Relaxed structures from a DFT study of Cu substituting for Al at the metastable form of the coincidence interface of Al-terminated θ-CuAl2(001) with Ta-terminated WC-type TaN(0001)

They can include metastable forms and reference structures, such as a clean host or a free molecule. Learned potentials proposed many of the starting structures, and made any amorphous part.

A slab (Al61Cu32N45Ta60), relaxed in r2SCAN with the first 48 atoms held:
198
Lattice="6.0007 6.0007 0 -12.0015 6.0007 0 0 0 35.87" pbc="T T F"
N 1.967 2.003 13.746
N -9.244 5.205 13.701
N -1.64 5.608 13.749
N 5.959 5.995 13.748
N -4.458 6.418 13.737
N -7.236 7.208 13.728
N -5.248 9.198 13.729
N -0.849 2.811 13.8
N -3.647 3.6 13.75
N 3.955 4.006 13.758
N -6.449 4.395 13.77
N 1.171 4.793 13.791
N 3.167 6.791 13.792
N 0.359 7.603 13.777
N -2.434 8.411 13.771
Ta -2.058 4.021 15.233
Ta -4.83 4.807 15.187
Ta -7.667 5.622 15.172
Ta -0.032 5.969 15.22
Ta -10.415 6.375 15.155
Ta -2.847 6.792 15.186
Ta 1.994 7.993 15.224
Ta -8.406 8.381 15.191
Ta -3.663 9.628 15.174
Ta -6.42 10.367 15.196
Ta -1.217 1.165 15.271
Ta 0.796 3.179 15.269
Ta 2.786 5.175 15.32
Ta -5.641 7.603 15.251
Ta -0.816 8.777 15.311
Cu -6.507 4.689 17.241
Cu -2.725 8.471 17.238
Cu -9.609 7.434 17.337
Cu -5.468 11.582 17.341
Cu -2.266 2.542 17.418
Cu -0.575 4.23 17.422
Al -4.4 3.554 17.631
Al -8.997 4.958 17.6
Al -4.42 6.395 17.588
Al -1.588 6.365 17.612
Al 1.157 6.792 17.597
Al -7.696 9.639 17.56
Al -7.13 7.01 17.697
Al -5.054 9.099 17.7
Al 0.059 1.906 17.804
Al 1.781 4.058 17.799
Al 3.898 6.176 17.794
Al -0.806 8.773 18.719
Ta -1.244 1.205 6.514
Ta 0.756 3.206 6.513
Ta -2.042 4.003 6.514
Ta -4.841 4.802 6.507
Ta 2.757 5.206 6.514
Ta -7.642 5.603 6.5
Ta -0.041 6.003 6.515
Ta -10.445 6.406 6.503
Ta -2.84 6.802 6.507
Ta -5.642 7.604 6.5
Ta 1.959 8.003 6.515
Ta -8.445 8.406 6.504
Ta -0.84 8.802 6.508
Ta -3.642 9.604 6.5
Ta -6.445 10.406 6.504
N 1.955 2.007 7.98
N -0.843 2.805 7.989
N -3.642 3.603 7.987
N 3.955 4.007 7.981
N -6.442 4.402 7.979
N 1.157 4.805 7.99
N -9.245 5.205 7.973
N -1.641 5.603 7.987
N 5.955 6.007 7.98
N -4.442 6.403 7.978
N 3.157 6.805 7.99
N -7.245 7.206 7.973
N 0.359 7.604 7.988
N -2.441 8.404 7.979
N -5.245 9.206 7.973
Ta -1.239 1.199 9.416
Ta 0.762 3.2 9.416
Ta -2.037 3.998 9.415
Ta -4.837 4.797 9.405
Ta 2.762 5.2 9.417
Ta -7.637 5.598 9.396
Ta -0.036 5.998 9.416
Ta -10.44 6.4 9.399
Ta -2.836 6.798 9.405
Ta -5.637 7.599 9.397
Ta 1.964 7.998 9.416
Ta -8.439 8.401 9.401
Ta -0.836 8.798 9.409
Ta -3.637 9.599 9.396
Ta -6.439 10.401 9.402
N -9.241 5.202 10.846
N 1.957 2.007 10.859
N -0.841 2.802 10.879
N -3.64 3.599 10.87
N 3.957 4.005 10.863
N -6.441 4.398 10.861
N 1.161 4.802 10.88
N -1.638 5.602 10.87
N 5.956 6.005 10.86
N -4.441 6.402 10.858
N 3.16 6.801 10.881
N -7.241 7.203 10.851
N 0.36 7.602 10.875
N -2.436 8.402 10.861
N -5.242 9.202 10.851
Ta -1.239 1.201 12.337
Ta 0.761 3.2 12.336
Ta -2.037 3.999 12.325
Ta -4.84 4.798 12.311
Ta 2.763 5.199 12.34
Ta -7.637 5.597 12.295
Ta -0.035 6 12.329
Ta -10.441 6.402 12.293
Ta -2.837 6.801 12.311
Ta -5.639 7.6 12.303
Ta 1.962 7.997 12.33
Ta -8.439 8.402 12.305
Ta -0.837 8.799 12.333
Ta -3.636 9.598 12.295
Ta -6.441 10.401 12.306
Cu -3.445 1.908 19.342
Cu -8.824 8.338 19.338
Cu -6.391 10.773 19.31
Cu -5.943 5.188 19.447
Cu 0.045 5.393 19.355
Cu -3.209 7.887 19.436
Al -1.932 3.888 19.831
Al -10.276 6.236 19.879
Al -1.155 1.077 20.355
Al 0.89 3.119 20.385
Al -8.299 4.292 20.606
Al -5.139 9.057 20.619
Al 3.754 4.216 20.73
Al -3.864 5.827 20.703
Al 1.908 6.054 20.744
Al -7.074 7.119 20.655
Al -1.115 7.127 20.744
Al -5.165 3.087 20.752
Cu -6.06 11.172 21.639
Cu -3.073 2.166 21.695
Cu -0.181 5.057 21.725
Cu -9.176 8.047 21.688
Cu -6.128 5.113 21.825
Cu -3.141 8.109 21.793
Al 0.821 1.167 22.884
Al -1.075 3.053 22.929
Al 1.879 4.129 22.945
Al 3.86 6.1 22.915
Al -7.064 9.048 22.911
Al -4.06 10.196 22.92
Al -4.07 4.182 23.033
Al -8.172 6.056 23.023
Al -2.195 6.051 23.024
Al -5.164 7.127 22.973
Al 0.791 7.176 22.982
Al -1.12 9.105 22.986
Cu -6.128 11.135 24.05
Cu -3.119 2.107 24.116
Cu -9.131 8.107 24.106
Cu -0.149 5.116 24.164
Cu -3.144 8.111 24.189
Cu -6.145 5.131 24.267
Al -5.17 3.041 25.247
Al 3.832 4.154 25.197
Al -10.081 6.056 25.237
Al 1.894 6.062 25.219
Al -5.185 9.112 25.16
Al -1.077 1.14 25.285
Al 0.788 3.048 25.284
Al -2.159 4.159 25.273
Al -1.112 7.161 25.295
Al -8.194 4.131 25.375
Al -4.091 6.057 25.39
Al -7.077 7.205 25.38
Cu -6.142 11.017 26.508
Cu -3.22 2.011 26.635
Cu -3.308 8.095 26.602
Cu -9.137 8.173 26.574
Cu -6.125 5.03 26.735
Cu -0.055 5.155 26.762
Cu -3.906 10.392 27.381
Al -1.132 2.971 27.533
Al -3.84 4.142 27.478
Al 0.306 7.738 27.524
Al -8.217 6.118 27.559
Al -2.14 6.203 27.701
Cu 4.474 6.555 27.732
Al -11.017 6.847 27.686
Al -5.828 8.78 27.724
Al 3.985 4.088 27.939
Al 1.383 3.486 27.976
Al 2.14 5.99 27.971
Al -1.603 9.46 28.021
Al -4.774 6.443 28.181
Al -3.586 8.44 29.267
